Relaxed point defects in BeZn3S4 (I-42m)

Each is one defect in a periodic cell, named by the atoms that it adds and removes. Nearby atoms may have rearranged, and its site needn't be the most stable one. Unless it was free, the lattice is the bulk crystal's, which may come from another functional.

One S vacancy (Be6S23Zn18, charge +2), relaxed in r2SCAN:
47
Lattice="2.6312 -7.8936 -5.241 2.6312 7.8936 -5.241 7.8936 -2.6312 5.241" pbc="T T T"
Zn 5.267 -2.641 -7.924
Zn 5.016 2.938 -7.554
Zn 8.208 -0.256 -7.549
S 3.855 -3.858 -6.495
S 6.633 -1.426 -6.473
S 3.853 1.37 -6.47
Zn 5.586 -4.936 -5.542
Be 2.665 -2.599 -5.245
Be 7.916 -2.621 -5.22
Zn 5.269 0 -5.203
Zn 10.533 -0.005 -5.208
Be 7.886 2.62 -5.207
Zn 5.236 5.246 -5.203
S 11.911 -3.854 -4.015
S 6.708 -3.816 -3.955
S 3.862 -1.4 -3.998
S 9.122 -1.382 -4.01
S 6.676 1.39 -4.01
S 3.859 3.823 -4.009
Zn 2.614 0.015 -2.657
Zn 10.501 2.595 -2.662
Zn 7.867 5.23 -2.663
Zn 7.946 -5.265 -2.63
Zn 5.267 -2.578 -2.619
Zn 10.488 -2.622 -2.635
Zn 7.886 -0.002 -2.603
Zn 5.29 2.61 -2.639
S 9.28 -9.297 -1.261
S 1.23 -1.247 -1.262
S 6.522 -6.447 -1.222
S 4.076 -4.006 -1.218
S 9.314 -4.04 -1.236
S 6.483 -1.21 -1.22
S 4.02 1.212 -1.238
S 9.307 1.218 -1.241
S 6.476 4.04 -1.241
Be 10.193 4.927 -0.348
Zn 7.886 -2.639 -0.018
Be 5.281 0.017 0.008
Be 10.501 -0.021 0.002
Zn 7.868 2.599 -0.027
S 9.336 -6.507 1.208
S 6.494 -4.04 1.229
S 4.005 -1.212 1.214
S 9.284 -1.237 1.221
S 6.496 1.219 1.237
Zn 7.909 -0.018 2.588

One S vacancy (Be6S23Zn18, charge -2), relaxed in r2SCAN:
47
Lattice="2.6312 -7.8936 -5.241 2.6312 7.8936 -5.241 7.8936 -2.6312 5.241" pbc="T T T"
Zn 5.283 -2.654 -7.752
S 6.724 -1.261 -6.603
S 3.905 1.435 -6.527
S 3.937 -3.968 -6.332
Be 7.899 -2.504 -5.302
Zn 5.273 0.02 -5.307
Be 2.673 2.604 -5.267
Be 2.671 -2.685 -5.179
Be 12.902 -2.625 -5.131
Zn 5.308 -5.455 -4.785
S 11.811 -3.996 -3.956
S 6.756 -3.712 -3.993
S 3.889 -1.384 -3.979
S 9.172 -1.371 -4.007
S 6.669 1.418 -3.987
S 3.844 3.866 -4.002
Zn 2.737 -6.207 -3.567
Zn 5.239 -7.225 -3.087
Zn 7.867 -5.2 -2.587
Zn 5.239 -2.673 -2.557
Zn 10.536 -2.623 -2.566
Zn 2.635 -0.003 -2.567
Zn 7.895 -0.004 -2.63
Zn 5.239 2.638 -2.621
S 9.217 -9.301 -1.277
S 6.478 4.063 -1.252
S 6.497 -6.438 -1.188
S 4.013 -4.078 -1.248
S 9.328 -4.057 -1.181
S 6.51 -1.223 -1.206
S 4.046 1.248 -1.215
S 9.305 1.221 -1.243
S 1.168 -1.146 -1.141
Zn 7.933 -7.811 0.026
Be 5.255 -5.197 -0.002
Zn 2.65 -2.657 -0.049
Zn 7.912 -2.636 0.037
Be 5.235 -0.022 0.003
Zn 7.821 2.573 -0.009
S 3.939 -1.164 1.214
S 9.416 -6.557 1.303
S 6.516 -4.03 1.282
S 9.314 -1.216 1.26
S 6.451 1.209 1.286
Zn 7.986 -5.28 2.644
Zn 5.192 -2.576 2.551
Zn 7.92 0.012 2.681

One S vacancy (Be6S23Zn18, charge +1, atomic moments summing to 0.4 μB), relaxed in r2SCAN:
47
Lattice="2.6312 -7.8936 -5.241 2.6312 7.8936 -5.241 7.8936 -2.6312 5.241" pbc="T T T"
Zn 5.286 -2.659 -7.865
S 3.871 -3.883 -6.455
S 6.662 -1.37 -6.511
S 3.903 1.397 -6.514
Zn 5.373 -5.151 -5.259
Be 7.903 -2.601 -5.257
Be 2.649 2.62 -5.267
Be 2.653 -2.636 -5.227
Zn 5.266 0 -5.225
Zn 10.528 -0.001 -5.223
Be 7.901 2.639 -5.214
Zn 5.258 5.255 -5.215
S 11.917 -3.878 -4
S 6.704 -3.818 -3.973
S 3.865 -1.403 -3.992
S 9.122 -1.388 -4.012
S 6.663 1.408 -3.996
S 3.865 3.839 -4.014
Zn 10.533 2.577 -2.659
Zn 7.842 5.27 -2.655
Zn 5.257 -7.803 -2.586
Zn 2.716 -5.257 -2.576
Zn 7.929 -5.25 -2.608
Zn 5.277 -2.595 -2.607
Zn 10.505 -2.613 -2.622
Zn 2.625 0.019 -2.643
Zn 7.879 -0.001 -2.614
Zn 5.253 2.62 -2.609
S 9.294 -9.301 -1.259
S 1.231 -1.245 -1.26
S 6.511 -6.455 -1.217
S 4.07 -4.011 -1.217
S 9.328 -4.04 -1.223
S 6.484 -1.208 -1.209
S 3.999 1.225 -1.203
S 9.309 1.214 -1.247
S 6.478 4.043 -1.239
Be 10.236 4.961 -0.29
Zn 7.896 -2.636 -0.004
Be 5.254 0.007 0.018
Zn 7.87 2.599 -0.028
S 9.366 -6.553 1.242
S 3.968 -1.171 1.247
S 9.309 -1.227 1.212
S 6.492 1.224 1.246
S 6.501 -4.027 1.252
Zn 7.927 -0.004 2.594

One S vacancy (Be6S23Zn18, charge -1, atomic moments summing to 0.5 μB), relaxed in r2SCAN:
47
Lattice="2.6312 -7.8936 -5.241 2.6312 7.8936 -5.241 7.8936 -2.6312 5.241" pbc="T T T"
Zn 5.308 -2.664 -7.757
S 6.727 -1.273 -6.592
S 3.903 1.422 -6.518
S 3.941 -3.953 -6.351
Be 7.897 -2.53 -5.296
Zn 5.285 -0.004 -5.284
Be 2.663 2.617 -5.265
Be 2.67 -2.681 -5.209
Zn 5.266 -5.456 -4.845
S 11.881 -3.938 -3.957
S 6.735 -3.755 -4.005
S 3.878 -1.393 -3.992
S 9.151 -1.372 -4.006
S 6.665 1.417 -3.994
S 3.852 3.857 -4.005
Zn 5.036 -7.313 -3.053
Zn 2.925 -5.713 -2.989
Zn 7.874 -5.227 -2.607
Zn 5.267 -2.644 -2.594
Zn 10.526 -2.615 -2.586
Zn 2.647 0.007 -2.595
Zn 7.879 0 -2.622
Zn 5.248 2.636 -2.61
S 4.001 -4.098 -1.307
S 9.275 -9.305 -1.239
S 6.47 -6.471 -1.248
S 9.328 -4.062 -1.207
S 1.197 -1.2 -1.196
S 6.495 -1.226 -1.205
S 4.033 1.244 -1.212
S 9.299 1.223 -1.239
S 6.491 4.059 -1.241
Zn 7.9 -7.838 0
Be 5.258 -5.24 -0.026
Zn 2.647 -2.672 -0.025
Zn 7.913 -2.643 0.02
Be 5.227 -0.015 0.007
Zn 7.847 2.593 0.008
Be 10.305 5.119 -0.049
S 9.314 -1.224 1.242
S 3.915 -1.148 1.226
S 9.395 -6.572 1.275
S 6.493 -4.028 1.254
S 6.475 1.203 1.278
Zn 7.938 -5.304 2.608
Zn 5.191 -2.573 2.569
Zn 7.942 0.015 2.665

One S vacancy (Be6S23Zn18, charge -3, atomic moments summing to 0.5 μB), loosely relaxed in r2SCAN:
47
Lattice="2.6312 -7.8936 -5.241 2.6312 7.8936 -5.241 7.8936 -2.6312 5.241" pbc="T T T"
Zn 5.267 -2.578 -7.801
S 6.723 -1.335 -6.497
S 3.892 1.461 -6.484
S 3.893 -3.838 -6.437
Be 12.889 -2.616 -5.252
Zn 5.259 0.035 -5.307
Be 2.656 2.592 -5.252
Be 2.65 -2.654 -5.202
Be 7.896 -2.561 -5.24
Zn 5.237 -5.48 -4.775
S 11.805 -3.941 -4.013
S 6.755 -3.752 -3.957
S 3.884 -1.375 -3.97
S 9.17 -1.368 -3.989
S 6.666 1.426 -3.982
S 3.832 3.885 -4.002
Zn 3.15 -6.381 -3.818
Zn 5.149 -7.339 -2.829
Zn 7.88 -5.213 -2.562
Zn 5.229 -2.683 -2.564
Zn 10.58 -2.576 -2.564
Zn 2.622 -0.002 -2.568
Zn 7.889 0.002 -2.623
Zn 5.221 2.645 -2.619
S 9.165 -9.301 -1.34
S 4.028 -4.068 -1.22
S 9.324 -4.008 -1.191
S 1.147 -1.173 -1.192
S 6.493 -1.213 -1.204
S 4.031 1.25 -1.217
S 9.3 1.224 -1.239
S 6.47 4.053 -1.249
S 6.564 -6.443 -1.116
Zn 2.64 -2.646 -0.059
Be 5.275 -5.195 0.006
Zn 7.897 -2.627 0.037
Be 5.207 -0.013 0.002
Zn 7.819 2.574 0.004
Zn 8.012 -7.834 0.088
S 3.901 -1.142 1.212
S 9.47 -6.553 1.31
S 6.509 -4.025 1.29
S 9.283 -1.204 1.278
S 6.431 1.206 1.273
Zn 5.14 -2.573 2.517
Zn 8.003 -5.317 2.599
Zn 7.898 0.043 2.7

One interstitial S atom (Be6S25Zn18, charge -2), loosely relaxed in r2SCAN:
49
Lattice="2.6312 -7.8936 -5.241 2.6312 7.8936 -5.241 7.8936 -2.6312 5.241" pbc="T T T"
Zn 5.225 -2.52 -7.899
Zn 5.272 2.52 -7.852
S 6.748 -1.394 -6.441
S 3.835 1.366 -6.445
S 3.986 -3.804 -6.33
Zn 5.464 -5.178 -5.256
Zn 5.287 -0.026 -5.259
Zn 5.142 5.169 -5.298
Be 7.953 -2.626 -5.202
Be 7.905 2.598 -5.223
Be 2.629 -2.579 -5.128
S 12.457 -3.492 -4.061
S 4.098 -6.505 -4.018
S 6.805 -3.863 -3.954
S 3.94 -1.41 -3.961
S 9.203 -1.434 -3.975
S 6.678 1.368 -3.994
S 3.79 3.825 -4.013
S 10.242 -4.985 -3.195
Zn 2.603 0.053 -2.78
Zn 5.274 -2.767 -2.66
Zn 10.627 -2.794 -2.664
Zn 5.239 2.623 -2.663
Zn 5.319 -7.879 -2.621
Zn 7.904 -0.079 -2.621
Zn 10.49 2.64 -2.607
Zn 8.088 -5.215 -2.519
Zn 7.889 5.314 -2.537
S 1.302 -1.197 -1.362
S 9.38 -9.189 -1.277
S 6.443 -1.347 -1.318
S 3.992 1.176 -1.348
S 6.457 4.018 -1.256
S 6.563 -6.475 -1.205
S 4.024 -4.106 -1.227
S 9.249 1.218 -1.234
S 9.198 -3.864 -0.754
Be 5.02 -0.302 -0.184
Be 0.306 0.206 -0.095
Zn 7.519 2.296 -0.075
Zn 7.948 -7.906 0.039
Be 10.467 -0.02 0.002
Zn 7.746 -2.501 0.23
S 6.073 0.782 1.036
S 3.873 -1.411 1.212
S 9.318 -6.523 1.33
S 6.39 -4.045 1.33
S 9.208 -1.063 1.307
Zn 7.805 0.34 2.588

One interstitial S atom (Be6S25Zn18, charge -1, atomic moments summing to 0.7 μB), loosely relaxed in r2SCAN:
49
Lattice="2.6312 -7.8936 -5.241 2.6312 7.8936 -5.241 7.8936 -2.6312 5.241" pbc="T T T"
S 4.704 -0.69 -8.912
Zn 5.271 2.548 -7.853
Zn 5.27 -2.605 -7.804
S 3.883 -3.854 -6.396
S 6.756 -1.415 -6.39
S 3.832 1.424 -6.397
Zn 5.414 -5.164 -5.257
Zn 5.268 -0.037 -5.255
Zn 5.17 5.188 -5.276
Be 2.618 -2.624 -5.158
Be 7.962 -2.635 -5.193
Be 7.899 2.592 -5.249
S 4.063 -6.513 -4.035
S 6.793 -3.862 -3.962
S 3.906 -1.436 -3.974
S 9.177 -1.397 -3.987
S 6.651 1.378 -4.011
S 3.76 3.86 -4.009
S 10.519 -4.724 -3.516
Zn 7.858 -0.064 -2.65
Zn 2.623 -0.007 -2.687
Zn 5.191 2.61 -2.699
Zn 5.279 -7.877 -2.59
Zn 8.158 -5.236 -2.647
Zn 5.282 -2.739 -2.636
Zn 10.495 2.618 -2.628
Zn 7.854 5.271 -2.582
Zn 10.465 -2.637 -2.514
S 6.444 -1.303 -1.266
S 1.239 -1.228 -1.302
S 4.011 1.188 -1.294
S 9.263 1.18 -1.278
S 6.398 4.013 -1.32
S 9.311 -9.287 -1.235
S 6.553 -6.459 -1.245
S 4.022 -4.083 -1.228
S 9.196 -3.966 -0.922
Zn 7.549 2.308 -0.26
Be 5.075 -0.21 -0.078
Be 0.206 0.146 -0.068
Zn 7.911 -7.875 0.01
Be 10.461 -0.008 0.025
Zn 7.77 -2.588 0.16
S 3.895 -1.352 1.229
S 6.237 0.883 1.152
S 9.309 -6.526 1.298
S 6.403 -4.065 1.304
S 9.249 -1.185 1.283
Zn 7.857 0.087 2.628

One interstitial Zn atom (Be6S24Zn19, charge +2), loosely relaxed in r2SCAN:
49
Lattice="2.6312 -7.8936 -5.241 2.6312 7.8936 -5.241 7.8936 -2.6312 5.241" pbc="T T T"
Be 5.263 0.013 -10.463
Zn 7.866 0.007 -7.862
Zn 5.285 -2.633 -7.848
S 6.672 -1.405 -6.478
S 3.875 1.408 -6.48
S 3.89 -3.833 -6.448
Be 7.89 -2.622 -5.263
Zn 5.272 -0.009 -5.267
Be 7.88 2.616 -5.268
Zn 5.257 -5.273 -5.223
Be 2.636 -2.648 -5.23
Be 2.753 2.634 -5.241
Zn 5.271 5.249 -5.234
S 3.858 -6.659 -4.009
S 6.69 -3.873 -4.025
S 11.962 -3.838 -3.969
S 3.855 -1.391 -4.018
S 9.143 -1.431 -4.029
S 6.632 1.427 -4.037
S 3.871 3.867 -3.996
Zn 7.895 0.01 -2.812
Zn 5.183 -2.746 -2.737
Zn 2.638 -5.268 -2.622
Zn 10.548 -2.601 -2.622
Zn 5.255 2.627 -2.627
Zn 7.809 -5.181 -2.521
Zn 2.703 -0.112 -2.512
S 9.346 -4.052 -1.261
S 6.472 -1.251 -1.276
S 9.322 1.253 -1.271
S 6.464 4.055 -1.268
S 9.276 -9.325 -1.222
S 6.481 -6.503 -1.231
S 4.036 -4.035 -1.243
S 1.211 -1.239 -1.21
S 4.029 1.239 -1.238
Zn 7.891 -7.892 0.001
Zn 7.904 -2.806 -0.01
Be 5.151 -0.003 0.006
Zn 7.901 -0.001 -0.013
Zn 7.907 2.831 -0.004
S 9.302 -6.501 1.228
S 6.452 -4.049 1.237
S 4.012 -1.224 1.242
S 9.318 -1.255 1.262
S 6.484 1.251 1.255
Zn 7.98 -5.165 2.519
Zn 5.244 -2.615 2.612
Zn 7.902 0.005 2.802

One interstitial Be atom (Be7S24Zn18, charge +2), relaxed in r2SCAN:
49
Lattice="2.6312 -7.8936 -5.241 2.6312 7.8936 -5.241 7.8936 -2.6312 5.241" pbc="T T T"
Zn 5.294 -2.614 -7.836
Zn 7.887 0.014 -7.846
S 6.679 -1.386 -6.459
S 3.878 1.44 -6.465
S 3.905 -3.819 -6.423
Be 7.906 -2.604 -5.251
Zn 5.285 0.027 -5.254
Be 2.643 -7.863 -5.204
Zn 5.277 -5.261 -5.201
Be 2.654 -2.631 -5.197
Be 2.725 2.648 -5.222
Zn 5.277 5.264 -5.214
S 3.877 -6.648 -3.988
S 6.716 -3.856 -3.998
S 11.97 -3.819 -3.956
S 3.877 -1.358 -3.988
S 9.155 -1.411 -4.015
S 6.659 1.444 -4.019
S 3.869 3.878 -3.985
Zn 7.911 0.019 -2.782
Zn 5.235 -2.691 -2.688
Zn 2.67 -5.248 -2.6
Zn 10.559 -2.582 -2.608
Zn 5.272 2.655 -2.619
Zn 7.871 -5.189 -2.538
Zn 2.684 -0.079 -2.51
S 6.485 4.08 -1.257
S 9.293 -9.303 -1.205
S 6.517 -6.487 -1.235
S 4.069 -4.001 -1.221
S 9.367 -4.041 -1.239
S 1.205 -1.231 -1.203
S 6.577 -1.172 -1.184
S 9.238 1.203 -1.175
S 4.041 1.254 -1.237
Zn 7.91 -7.877 0.019
Be 5.277 -5.263 -0.017
Zn 7.917 -2.791 0.013
Be 5.194 0.014 0.009
Be 7.916 0.016 0.013
Zn 7.915 2.84 0.015
S 4.034 -1.202 1.242
S 9.238 -1.176 1.21
S 6.582 1.204 1.194
S 9.312 -6.49 1.263
S 6.471 -4.047 1.261
Zn 7.956 -5.198 2.566
Zn 5.268 -2.589 2.616
Zn 7.913 0.027 2.812

S in place of one Zn atom (Be6S25Zn17, charge +2), loosely relaxed in r2SCAN:
48
Lattice="2.6312 -7.8936 -5.241 2.6312 7.8936 -5.241 7.8936 -2.6312 5.241" pbc="T T T"
Zn 5.246 -2.642 -7.867
S 3.881 -3.868 -6.472
S 6.831 -1.557 -6.497
S 3.696 1.598 -6.53
S 5.278 -0.03 -5.256
Zn 5.239 -5.274 -5.182
Be 7.985 -2.726 -5.194
S 3.842 -6.69 -3.973
S 6.689 -3.884 -3.991
S 11.935 -3.853 -3.978
S 9.158 -1.406 -4.028
S 4.003 -1.269 -4.021
S 6.499 1.229 -4.045
S 3.843 3.878 -4.025
Zn 2.628 -5.236 -2.662
Zn 5.301 -7.887 -2.645
Zn 7.915 -5.281 -2.608
Zn 5.391 -2.667 -2.567
Zn 10.524 -2.626 -2.621
Zn 7.949 -0.132 -2.565
Zn 5.123 2.674 -2.561
Zn 7.888 5.267 -2.611
Zn 2.562 0.117 -2.546
S 4.017 -4.01 -1.278
S 1.225 -1.234 -1.261
S 9.245 1.266 -1.284
S 6.511 3.979 -1.267
S 9.301 -9.311 -1.233
S 6.496 -6.502 -1.237
S 9.296 -4.009 -1.235
S 6.495 -1.227 -1.186
S 4.023 1.225 -1.188
Be 5.307 -5.206 -0.155
Be 10.494 -5.295 -0.136
Zn 7.941 -7.876 -0.01
Zn 7.869 -2.67 0.047
Zn 2.628 -2.606 -0.001
Be 5.263 0.004 0.041
Be 10.42 0.082 0.024
Zn 7.895 2.629 0.036
Be 10.519 5.253 0.002
S 9.346 -6.417 1.217
S 6.411 -4.091 1.232
S 4.037 -1.242 1.238
S 9.266 -1.222 1.236
S 6.496 1.224 1.253
Zn 7.883 -5.249 2.592
Zn 7.875 -0.002 2.637

S in place of one Be atom (Be5S25Zn18, charge +4), loosely relaxed in r2SCAN:
48
Lattice="2.6312 -7.8936 -5.241 2.6312 7.8936 -5.241 7.8936 -2.6312 5.241" pbc="T T T"
Zn 5.381 -2.703 -7.777
Zn 7.977 -0.137 -7.771
Zn 5.118 2.728 -7.763
S 3.846 -3.834 -6.475
S 6.652 -1.398 -6.438
S 3.866 1.398 -6.438
Zn 5.402 -5.128 -5.383
Be 7.855 2.612 -5.271
Be 7.877 -2.635 -5.225
Zn 5.265 0.001 -5.186
S 2.633 7.885 -5.246
Zn 10.331 0.177 -5.08
Zn 5.394 5.122 -5.102
S 3.822 -6.703 -4.021
S 6.657 -3.841 -3.988
S 11.939 -3.826 -4.007
S 3.837 -1.419 -3.99
S 9.104 -1.399 -4.01
S 6.666 1.413 -4.009
S 3.854 3.849 -4
Zn 2.759 0.132 -2.736
Zn 10.377 2.558 -2.708
Zn 7.81 5.079 -2.717
Zn 7.89 -5.233 -2.64
Zn 5.275 -2.593 -2.621
Zn 7.857 0.011 -2.622
Zn 5.271 2.599 -2.626
Zn 10.425 -2.491 -2.525
S 6.456 -6.461 -1.298
S 4.041 -4.041 -1.288
S 9.316 -4.047 -1.28
S 9.358 -9.367 -1.197
S 1.203 -1.184 -1.218
S 6.49 -1.216 -1.244
S 4.048 1.21 -1.212
S 9.298 1.22 -1.228
S 6.468 4.03 -1.218
Zn 7.9 -2.622 -0.073
Zn 7.766 2.501 -0.113
Be 10.515 -5.218 -0.01
Be 5.297 -0.028 -0.007
Be 10.524 0 -0.004
S 9.286 -6.459 1.23
S 6.505 -4.036 1.159
S 9.297 -1.245 1.195
S 4.072 -1.244 1.258
S 6.472 1.195 1.284
Zn 8.047 0.094 2.505

S in place of one Be atom (Be5S25Zn18, charge -2), loosely relaxed in r2SCAN:
48
Lattice="2.6312 -7.8936 -5.241 2.6312 7.8936 -5.241 7.8936 -2.6312 5.241" pbc="T T T"
Zn 5.213 -2.671 -7.837
S 6.715 -1.466 -6.468
S 3.905 1.357 -6.492
S 3.875 -3.965 -6.443
Zn 5.31 -0.051 -5.264
Be 2.69 2.592 -5.28
Zn 5.229 5.24 -5.276
Zn 5.266 -5.365 -5.156
Be 2.642 -2.734 -5.238
Be 7.915 -2.668 -5.215
Be 7.82 2.664 -5.228
Zn 10.262 0.197 -4.837
S 3.93 -1.486 -4.053
S 3.936 -6.724 -3.958
S 6.728 -3.937 -3.986
S 6.651 1.375 -3.972
S 3.864 3.823 -3.993
S 11.915 -3.935 -3.93
S 9.056 -1.471 -3.85
Zn 2.68 -0.089 -2.669
Zn 5.306 -7.918 -2.63
Zn 2.739 -5.37 -2.64
Zn 7.93 -5.423 -2.603
Zn 10.563 -2.758 -2.579
Zn 5.299 -2.712 -2.629
Zn 5.269 2.634 -2.586
Zn 7.852 -0.007 -2.527
S 8.42 -8.465 -1.485
S 1.342 -1.308 -1.323
S 4.05 1.189 -1.261
S 6.359 -6.41 -1.177
S 9.293 -4.144 -1.204
S 4.016 -4.041 -1.23
S 6.473 -1.289 -1.21
S 9.336 1.211 -1.245
S 6.53 4.03 -1.215
Zn 7.907 -2.7 0.012
Be 5.237 -0.05 -0.002
Zn 7.953 2.633 0.059
S 9.389 -1.288 1.139
S 6.479 -4.102 1.204
S 4.008 -1.303 1.173
S 6.54 1.169 1.151
S 9.349 -6.516 1.331
Zn 7.935 -5.239 2.635
Zn 5.322 -2.663 2.639
Zn 7.972 -0.138 2.622
S 7.329 -2.048 3.873

S in place of one Be atom (Be5S25Zn18, charge -4), loosely relaxed in r2SCAN:
48
Lattice="2.6312 -7.8936 -5.241 2.6312 7.8936 -5.241 7.8936 -2.6312 5.241" pbc="T T T"
S 5.18 0.741 -9.06
Zn 7.196 -0.144 -8.464
Zn 5.147 -2.716 -7.839
S 6.648 -1.389 -6.579
S 3.769 -3.949 -6.451
S 3.78 1.471 -6.313
Zn 5.442 -5.091 -5.404
Be 8.023 -2.47 -5.351
Zn 5.163 5.169 -5.403
Zn 5.254 0.025 -5.319
S 6.844 -3.551 -4.133
S 3.871 -1.402 -4.066
S 11.604 -4.419 -4.025
S 9.264 -1.429 -4.012
S 6.692 1.352 -4.008
S 3.803 3.828 -4.01
S 5.361 -5.984 -3.425
Zn 10.922 -2.607 -2.809
Zn 2.924 -5.314 -2.677
Zn 5.267 -2.672 -2.696
Zn 2.536 -0.091 -2.671
Zn 7.921 -0.127 -2.685
Zn 5.26 2.601 -2.728
Zn 7.574 -5.381 -2.645
S 9.153 -9.271 -1.386
S 4.016 1.194 -1.4
S 9.292 -4.048 -1.321
S 1.212 -1.261 -1.27
S 6.447 -1.259 -1.26
S 9.251 1.143 -1.311
S 6.445 4.026 -1.346
S 4.113 -4.049 -1.167
S 6.657 -6.514 -0.839
Zn 7.907 -2.723 -0.068
Be 5.089 -0.073 -0.059
Zn 7.643 2.385 -0.131
Be 10.457 -5.237 -0.032
Zn 8.124 -7.915 0.115
Be 5.382 -5.287 0.092
Be 10.421 -0.039 0.061
S 3.826 -1.296 1.106
S 6.245 1.137 1.17
S 9.429 -6.435 1.34
S 6.477 -3.975 1.307
S 9.178 -1.238 1.252
Zn 5.144 -2.511 2.542
Zn 7.911 -5.262 2.629
Zn 7.712 0.001 2.578

S in place of one Be atom (Be5S25Zn18, charge +3, atomic moments summing to 0.7 μB), loosely relaxed in r2SCAN:
48
Lattice="2.6312 -7.8936 -5.241 2.6312 7.8936 -5.241 7.8936 -2.6312 5.241" pbc="T T T"
Zn 5.311 -2.705 -7.769
Zn 7.946 -0.134 -7.797
Zn 5.15 2.681 -7.8
S 3.857 1.396 -6.46
S 3.848 -3.878 -6.414
S 6.652 -1.416 -6.449
Zn 5.41 -5.167 -5.326
Be 7.858 2.609 -5.274
Be 7.9 -2.624 -5.233
Zn 5.266 0.001 -5.216
Zn 5.361 5.147 -5.154
Zn 10.386 0.133 -5.104
S 3.901 -6.642 -4.056
S 6.693 -3.835 -3.986
S 3.852 -1.41 -4.003
S 9.121 -1.398 -4
S 6.672 1.408 -4.02
S 3.853 3.872 -4.006
S 11.641 -4.119 -3.718
Zn 2.767 0.159 -2.76
Zn 10.39 2.581 -2.685
Zn 7.815 5.131 -2.697
Zn 7.887 -5.254 -2.618
Zn 5.28 -2.6 -2.635
Zn 7.869 0.009 -2.623
Zn 5.297 2.636 -2.645
Zn 10.422 -2.567 -2.518
S 9.424 -9.292 -1.274
S 6.454 -6.492 -1.285
S 4.04 -4.049 -1.3
S 1.274 -1.125 -1.316
S 9.259 -4.057 -1.208
S 6.49 -1.222 -1.247
S 4.076 1.236 -1.242
S 9.283 1.243 -1.232
S 6.492 4.036 -1.218
S 0.07 0.041 -0.1
Be 10.514 -5.227 0.005
Zn 7.879 -2.606 -0.027
Be 5.282 -0.029 -0.026
Be 10.538 0.028 -0.033
Zn 7.789 2.54 -0.029
S 6.48 -4.031 1.182
S 4.052 -1.244 1.231
S 9.31 -1.201 1.171
S 9.285 -6.457 1.251
S 6.434 1.176 1.269
Zn 8.042 0.13 2.502

S in place of one Be atom (Be5S25Zn18, charge -1, atomic moments summing to 0.7 μB), loosely relaxed in r2SCAN:
48
Lattice="2.6312 -7.8936 -5.241 2.6312 7.8936 -5.241 7.8936 -2.6312 5.241" pbc="T T T"
Zn 5.213 -2.673 -7.82
Zn 7.887 -0.005 -7.83
Zn 5.285 2.579 -7.847
S 6.689 -1.445 -6.47
S 3.85 1.385 -6.469
S 3.849 -3.931 -6.434
Zn 5.297 -0.01 -5.276
Zn 5.247 -5.323 -5.174
Be 7.887 -2.651 -5.215
Be 7.878 2.623 -5.21
Zn 5.289 5.141 -5.196
Zn 10.364 0.068 -5.092
S 3.911 -1.446 -4.082
S 6.677 -3.885 -3.992
S 6.659 1.384 -3.974
S 3.841 3.814 -3.976
S 3.919 -6.651 -3.911
S 11.858 -3.967 -3.87
S 9.091 -1.45 -3.927
Zn 2.685 -0.041 -2.699
Zn 7.76 5.26 -2.68
Zn 7.899 -5.312 -2.621
Zn 5.245 -2.67 -2.633
Zn 10.525 -2.733 -2.568
Zn 7.867 -0.028 -2.568
Zn 5.253 2.619 -2.588
Zn 10.537 2.567 -2.631
S 8.874 -8.886 -1.514
S 1.501 -1.498 -1.42
S 4.006 1.207 -1.259
S 6.449 -6.458 -1.198
S 4.061 -4.082 -1.215
S 9.246 -4.087 -1.179
S 6.45 -1.266 -1.221
S 9.286 1.217 -1.227
S 6.483 4.036 -1.224
Be 10.511 -5.322 -0.002
Zn 7.853 -2.667 0.034
Be 5.213 -0.018 -0.029
Be 10.52 -0.023 -0.012
Zn 7.914 2.665 0.053
S 6.445 1.243 1.142
S 9.303 -6.56 1.24
S 9.296 -1.254 1.199
S 3.954 -1.223 1.184
S 6.463 -4.048 1.298
Zn 7.926 0.071 2.528
S 7.898 -2.295 4.242

S in place of one Be atom (Be5S25Zn18, charge -3, atomic moments summing to 0.7 μB), loosely relaxed in r2SCAN:
48
Lattice="2.6312 -7.8936 -5.241 2.6312 7.8936 -5.241 7.8936 -2.6312 5.241" pbc="T T T"
S 5.637 0.633 -9.235
Zn 7.575 -0.12 -8.195
Zn 5.172 -2.604 -7.896
Zn 5.377 2.442 -7.901
S 3.796 -3.889 -6.534
S 6.667 -1.399 -6.518
S 3.756 1.38 -6.422
Zn 5.493 -5.034 -5.507
Zn 5.174 5.209 -5.38
Be 8.034 -2.46 -5.308
Zn 5.238 -0.01 -5.295
Be 7.944 2.573 -5.208
S 6.863 -3.569 -4.116
S 3.854 -1.442 -4.064
S 11.673 -4.057 -3.975
S 9.232 -1.373 -3.97
S 6.637 1.369 -4.014
S 3.784 3.85 -4.03
S 5.218 -5.855 -3.507
Zn 7.538 -5.402 -2.688
Zn 5.238 -2.731 -2.68
Zn 2.539 -0.094 -2.677
Zn 7.881 -0.051 -2.655
Zn 5.246 2.651 -2.704
Zn 10.466 -2.76 -2.56
S 9.195 -9.293 -1.374
S 4.028 1.194 -1.406
S 1.215 -1.294 -1.318
S 6.441 -1.269 -1.274
S 9.241 1.196 -1.26
S 6.459 4.059 -1.324
S 4.03 -4.088 -1.182
S 9.169 -4.144 -1.235
S 6.557 -6.604 -0.956
Be 5.157 -0.04 -0.074
Zn 8.07 -7.939 0.041
Be 10.479 -5.307 -0.012
Zn 7.833 -2.703 -0.009
Be 10.438 -0.04 0.009
Zn 7.744 2.556 -0.035
S 3.923 -1.285 1.106
S 9.199 -1.247 1.22
S 6.312 1.191 1.166
S 9.405 -6.54 1.302
S 6.455 -4.056 1.279
Zn 5.2 -2.555 2.545
Zn 7.927 -5.308 2.603
Zn 7.733 -0.011 2.574
